Relaxed crystal structures

TiFeNiGa (F-43m), relaxed in r2SCAN:
{"group": "F-43m", "cell": {"a": 5.849}, "sites": [["Ga", "4a", 0, 0, 0], ["Ti", "4b", 0.5, 0.5, 0.5], ["Fe", "4c", 0.25, 0.25, 0.25], ["Ni", "4d", 0.75, 0.75, 0.75]]}

ScTi3Fe8 (P3m1), relaxed in r2SCAN:
{"group": "P3m1", "cell": {"a": 4.886, "c": 7.938}, "sites": [["Sc", "1b", "1/3", "2/3", 0.061], ["Ti", "1b", "1/3", "2/3", 0.4409], ["Ti", "1c", "2/3", "1/3", 0.5586], ["Ti", "1c", "2/3", "1/3", 0.934], ["Fe", "1a", 0, 0, -0.0017], ["Fe", "1a", 0, 0, 0.4981], ["Fe", "3d", 0.8315, 0.1685, 0.2515], ["Fe", "3d", 0.1684, 0.8316, 0.745]]}

ZrTi3Fe8 (P-4m2), relaxed in r2SCAN:
{"group": "P-4m2", "cell": {"a": 4.879, "c": 6.9}, "sites": [["Zr", "1a", 0, 0, 0], ["Ti", "1c", 0.5, 0.5, 0.5], ["Ti", "2g", 0, 0.5, 0.743], ["Fe", "4j", 0.2517, 0, 0.6221], ["Fe", "4k", 0.2526, 0.5, 0.1279]]}

ScTi3Mn2Fe6 (P3m1), relaxed in r2SCAN:
{"group": "P3m1", "cell": {"a": 4.853, "c": 8.142}, "sites": [["Sc", "1b", "1/3", "2/3", 0.061], ["Ti", "1b", "1/3", "2/3", 0.4351], ["Ti", "1c", "2/3", "1/3", 0.5595], ["Ti", "1c", "2/3", "1/3", 0.9296], ["Mn", "1a", 0, 0, 0.9967], ["Mn", "1a", 0, 0, 0.4969], ["Fe", "3d", 0.8312, 0.1688, 0.2498], ["Fe", "3d", 0.1689, 0.8311, 0.7436]]}

Ti3Fe4Pd2Ga3 (P-3m1), relaxed in r2SCAN:
{"group": "P-3m1", "cell": {"a": 4.23, "c": 10.472}, "sites": [["Ga", "1a", 0, 0, 0], ["Ga", "2d", "1/3", "2/3", 0.6619], ["Ti", "1b", 0, 0, 0.5], ["Ti", "2d", "1/3", "2/3", 0.1542], ["Pd", "2c", 0, 0, 0.2482], ["Fe", "2d", "1/3", "2/3", 0.9193], ["Fe", "2d", "1/3", "2/3", 0.4173]]}

YTi3Fe6Co2 (P3m1), relaxed in r2SCAN:
{"group": "P3m1", "cell": {"a": 4.936, "c": 7.966}, "sites": [["Y", "1b", "1/3", "2/3", 0.061], ["Ti", "1b", "1/3", "2/3", 0.4493], ["Ti", "1c", "2/3", "1/3", 0.5569], ["Ti", "1c", "2/3", "1/3", 0.9264], ["Co", "1a", 0, 0, 0.9956], ["Co", "1a", 0, 0, 0.4993], ["Fe", "3d", 0.8318, 0.1682, 0.2567], ["Fe", "3d", 0.1673, 0.8327, 0.7415]]}
